Relaxed structures: Fm-3m Pt(110) on P213 PdGa(110)

3 cells of Pt(110) on 1 of PdGa(110), with [1-1-2] along [001]; the film is strained by +1.4% and +1.4% in the plane and −1.5% along its normal. The learned potential PET-MAD placed the film on the substrate, for up to three pairs of terminations. DFT then relaxed up to 6 Å on each side of the interface, with the rest of the substrate held and the rest of the film rigid, and the same atoms of each slab alone.

The interface (16 Ga, 16 Pd and 27 Pt atoms), relaxed in r2SCAN+rVV10:
59
Lattice="4.8894 0 0 0 6.9147 0 0 0 38.4" pbc="T T F"
Ga 0.788 6.286 6.809
Pd 4.255 4.22 6.879
Pd 3.194 6.853 7.43
Pd 0.72 1.734 7.703
Ga 3.172 2.341 8.139
Pd 1.743 4.461 8.421
Ga 4.085 5.167 9.11
Ga 1.686 0.026 9.448
Pd 4.171 0.729 10.117
Ga 0.766 2.805 10.062
Pd 3.156 3.431 10.814
Pd 0.734 5.184 11.122
Pd 1.749 0.984 11.811
Ga 3.212 5.829 11.811
Ga 4.122 1.729 12.454
Ga 1.677 3.457 12.897
Pd 4.193 4.202 13.54
Ga 0.768 6.272 13.54
Pd 3.141 0 14.284
Pd 0.68 1.744 14.53
Ga 3.193 2.372 15.318
Pd 1.722 4.438 15.279
Ga 4.075 5.176 15.948
Ga 1.645 6.854 16.272
Pd 4.186 0.734 17
Ga 0.749 2.837 17.004
Pd 3.158 3.47 17.785
Pd 0.628 5.218 17.984
Pd 1.773 0.948 18.48
Ga 3.167 5.889 19.342
Ga 4.394 1.484 19.502
Ga 1.5 3.617 19.723
Pt 4.027 3.854 20.584
Pt 0.667 6.274 20.595
Pt 2.367 1.612 20.973
Pt 3.165 6.173 22.092
Pt 4.816 1.589 22.194
Pt 1.529 3.957 22.192
Pt 3.975 3.899 23.521
Pt 0.718 6.203 23.509
Pt 2.358 1.592 23.616
Pt 4.789 1.579 24.922
Pt 1.515 3.901 24.926
Pt 3.159 6.18 24.894
Pt 2.337 1.579 26.3
Pt 3.967 3.884 26.3
Pt 0.707 6.189 26.3
Pt 4.783 1.581 27.637
Pt 1.524 3.886 27.637
Pt 3.153 6.191 27.637
Pt 2.341 1.582 28.986
Pt 3.971 3.887 28.986
Pt 0.711 6.192 28.986
Pt 4.792 1.58 30.493
Pt 1.532 3.885 30.493
Pt 3.162 6.19 30.493
Pt 2.349 1.581 31.613
Pt 3.979 3.886 31.613
Pt 0.719 6.191 31.613

The slab of P213 PdGa(110) alone (16 Ga and 16 Pd atoms), relaxed in r2SCAN+rVV10:
32
Lattice="4.8894 0 0 0 6.9147 0 0 0 25.92" pbc="T T F"
Pd 4.255 4.22 6.621
Ga 0.788 6.286 6.55
Pd 3.194 6.853 7.171
Pd 0.72 1.734 7.444
Ga 3.172 2.341 7.881
Pd 1.743 4.461 8.162
Ga 4.085 5.167 8.851
Ga 1.686 0.026 9.189
Ga 0.766 2.805 9.804
Pd 4.171 0.729 9.858
Pd 3.156 3.431 10.555
Pd 0.734 5.184 10.863
Pd 1.749 0.984 11.553
Ga 3.212 5.829 11.553
Ga 4.122 1.729 12.195
Ga 1.677 3.457 12.639
Pd 4.193 4.202 13.281
Ga 0.768 6.272 13.281
Pd 3.141 0 14.026
Pd 0.704 1.734 14.248
Ga 3.203 2.371 15.014
Pd 1.752 4.453 15.007
Ga 4.135 5.173 15.664
Ga 1.69 6.889 16.11
Pd 4.214 0.722 16.694
Ga 0.751 2.816 16.664
Pd 3.141 3.448 17.52
Pd 0.629 5.202 17.8
Pd 1.718 0.979 18.46
Ga 3.137 5.788 18.489
Ga 4.097 1.499 19.119
Ga 1.071 3.309 19.314

The strained slab of Fm-3m Pt(110) alone (27 Pt atoms), relaxed in r2SCAN+rVV10:
27
Lattice="4.8894 0 0 0 6.9147 0 0 0 24" pbc="T T F"
Pt 2.374 1.621 6.695
Pt 4.004 3.926 6.695
Pt 0.744 6.231 6.695
Pt 4.813 1.618 7.786
Pt 1.554 3.923 7.787
Pt 3.183 6.228 7.787
Pt 2.35 1.605 9.331
Pt 3.979 3.91 9.331
Pt 0.72 6.215 9.331
Pt 4.789 1.602 10.619
Pt 1.53 3.907 10.619
Pt 3.16 6.212 10.619
Pt 2.343 1.604 12.014
Pt 3.973 3.909 12.014
Pt 0.713 6.214 12.014
Pt 4.79 1.605 13.352
Pt 1.53 3.91 13.352
Pt 3.16 6.215 13.352
Pt 2.347 1.606 14.7
Pt 3.977 3.911 14.7
Pt 0.718 6.216 14.7
Pt 4.798 1.605 16.207
Pt 1.538 3.91 16.207
Pt 3.168 6.214 16.207
Pt 2.356 1.606 17.328
Pt 3.985 3.91 17.328
Pt 0.726 6.215 17.328

The interface (16 Ga, 16 Pd and 27 Pt atoms), relaxed in r2SCAN+rVV10:
59
Lattice="4.8894 0 0 0 6.9147 0 0 0 38.4" pbc="T T F"
Ga 1.809 3.571 6.662
Pd 4.25 4.178 7.298
Ga 0.708 6.335 7.293
Pd 3.14 6.857 7.973
Pd 0.76 1.762 8.19
Ga 3.251 2.327 8.798
Pd 1.747 4.475 9.05
Ga 4.132 5.168 9.611
Ga 1.679 0.036 9.998
Ga 0.773 2.796 10.645
Pd 4.185 0.719 10.668
Pd 3.172 3.437 11.372
Pd 0.725 5.189 11.698
Pd 1.749 0.984 12.371
Ga 3.212 5.829 12.371
Ga 4.122 1.729 13.014
Ga 1.677 3.457 13.457
Pd 4.193 4.202 14.1
Ga 0.768 6.272 14.1
Pd 3.138 0.026 14.855
Pd 0.694 1.729 15.096
Pd 1.765 4.478 15.794
Ga 3.243 2.376 15.877
Ga 4.119 5.242 16.466
Ga 1.7 0.076 16.963
Ga 0.845 2.763 17.462
Pd 4.15 0.73 17.736
Pd 3.197 3.543 18.209
Pd 0.749 5.178 18.401
Pd 1.696 1.008 19.338
Ga 3.254 5.746 19.706
Ga 0.165 3.139 19.946
Pt 4.125 0.967 20.82
Pt 2.555 3.344 20.894
Pt 0.879 5.623 21.006
Pt 1.704 1.032 22.264
Pt 3.328 5.624 22.331
Pt 0.079 3.321 22.393
Pt 4.146 1.019 23.67
Pt 2.519 3.32 23.707
Pt 0.896 5.645 23.722
Pt 1.703 1.027 25.046
Pt 0.066 3.323 25.096
Pt 3.342 5.644 25.074
Pt 4.148 1.026 26.452
Pt 2.518 3.331 26.452
Pt 0.888 5.636 26.452
Pt 1.705 1.025 27.79
Pt 0.075 3.33 27.79
Pt 3.334 5.635 27.79
Pt 4.152 1.024 29.138
Pt 2.522 3.329 29.138
Pt 0.892 5.633 29.138
Pt 1.713 1.026 30.645
Pt 0.083 3.33 30.645
Pt 3.343 5.635 30.645
Pt 4.16 1.024 31.765
Pt 2.53 3.329 31.765
Pt 0.9 5.634 31.765

The slab of P213 PdGa(110) alone (16 Ga and 16 Pd atoms), relaxed in r2SCAN+rVV10:
32
Lattice="4.8894 0 0 0 6.9147 0 0 0 26.88" pbc="T T F"
Ga 1.809 3.571 6.868
Pd 4.25 4.178 7.504
Ga 0.708 6.335 7.5
Pd 3.14 6.857 8.179
Pd 0.76 1.762 8.396
Ga 3.251 2.327 9.004
Pd 1.747 4.475 9.256
Ga 4.132 5.168 9.817
Ga 1.679 0.036 10.204
Pd 4.185 0.719 10.874
Ga 0.773 2.796 10.851
Pd 3.172 3.437 11.579
Pd 0.725 5.189 11.904
Pd 1.749 0.984 12.577
Ga 3.212 5.829 12.577
Ga 4.122 1.729 13.22
Ga 1.677 3.457 13.663
Pd 4.193 4.202 14.306
Ga 0.768 6.272 14.306
Pd 3.154 6.904 15.002
Pd 0.708 1.749 15.309
Ga 3.203 2.391 16.03
Pd 1.742 4.45 16.027
Ga 4.122 5.14 16.69
Ga 1.687 0.004 17.085
Pd 4.194 0.712 17.624
Ga 0.789 2.857 17.926
Pd 3.18 3.403 18.507
Pd 0.685 5.248 18.723
Pd 1.754 0.968 19.426
Ga 3.138 5.724 19.431
Ga 4.196 1.508 20.028

The interface (16 Ga, 16 Pd and 27 Pt atoms), relaxed in r2SCAN+rVV10:
59
Lattice="4.8894 0 0 0 6.9147 0 0 0 38.4" pbc="T T F"
Ga 3.574 1.845 6.667
Ga 1.698 3.65 6.928
Pd 4.2 4.193 7.601
Ga 0.703 6.311 7.618
Pd 3.098 6.895 8.246
Pd 0.712 1.762 8.547
Ga 3.203 2.374 9.342
Pd 1.739 4.474 9.367
Ga 4.107 5.191 9.948
Ga 1.678 0.022 10.356
Pd 4.178 0.714 11.028
Ga 0.761 2.801 11.032
Pd 3.158 3.446 11.768
Pd 0.696 5.186 12.008
Pd 1.749 0.984 12.752
Ga 3.212 5.829 12.752
Ga 4.122 1.729 13.395
Ga 1.677 3.457 13.838
Pd 4.185 4.172 14.474
Ga 0.757 6.263 14.468
Pd 3.144 0.004 15.201
Pd 0.689 1.724 15.498
Ga 3.21 2.364 16.224
Pd 1.736 4.443 16.18
Ga 4.096 5.188 16.839
Ga 1.66 0.038 17.261
Pd 4.131 0.685 17.985
Ga 0.713 2.818 17.981
Pd 3.191 3.431 18.562
Pd 0.772 5.164 18.761
Pd 1.667 1.154 19.532
Ga 3.212 5.894 19.77
Pt 3.968 1.78 20.784
Pt 2.104 3.959 20.982
Pt 0.431 6.263 21.108
Pt 1.38 1.676 22.279
Pt 4.578 3.932 22.307
Pt 2.911 6.278 22.322
Pt 3.802 1.61 23.64
Pt 2.147 3.92 23.711
Pt 0.517 6.214 23.747
Pt 1.352 1.603 25.036
Pt 4.587 3.885 25.06
Pt 2.98 6.216 25.066
Pt 3.782 1.605 26.442
Pt 2.152 3.909 26.442
Pt 0.522 6.214 26.442
Pt 1.339 1.603 27.779
Pt 4.598 3.908 27.779
Pt 2.968 6.213 27.779
Pt 3.786 1.602 29.128
Pt 2.156 3.907 29.128
Pt 0.526 6.212 29.128
Pt 1.347 1.604 30.635
Pt 4.607 3.909 30.635
Pt 2.977 6.214 30.635
Pt 3.794 1.603 31.755
Pt 2.164 3.908 31.755
Pt 0.534 6.213 31.755

The slab of P213 PdGa(110) alone (16 Ga and 16 Pd atoms), relaxed in r2SCAN+rVV10:
32
Lattice="4.8894 0 0 0 6.9147 0 0 0 25.92" pbc="T T F"
Ga 3.574 1.845 6.552
Ga 1.698 3.65 6.813
Pd 4.2 4.193 7.486
Ga 0.703 6.311 7.504
Pd 3.098 6.895 8.132
Pd 0.712 1.762 8.432
Ga 3.203 2.374 9.227
Pd 1.739 4.474 9.253
Ga 4.107 5.191 9.833
Ga 1.678 0.022 10.242
Pd 4.178 0.714 10.913
Ga 0.761 2.801 10.917
Pd 3.158 3.446 11.653
Pd 0.696 5.186 11.893
Pd 1.749 0.984 12.637
Ga 3.212 5.829 12.637
Ga 4.122 1.729 13.28
Ga 1.677 3.457 13.723
Ga 0.757 6.259 14.348
Pd 4.184 4.171 14.364
Pd 3.152 6.905 15.083
Pd 0.691 1.734 15.353
Ga 3.192 2.37 16.106
Pd 1.703 4.433 16.098
Ga 4.118 5.156 16.731
Ga 1.634 0.002 17.087
Pd 4.174 0.727 17.782
Ga 0.7 2.835 18.096
Pd 3.138 3.454 18.458
Pd 0.718 5.242 18.778
Pd 1.788 0.931 19.325
Ga 3.183 5.769 19.421
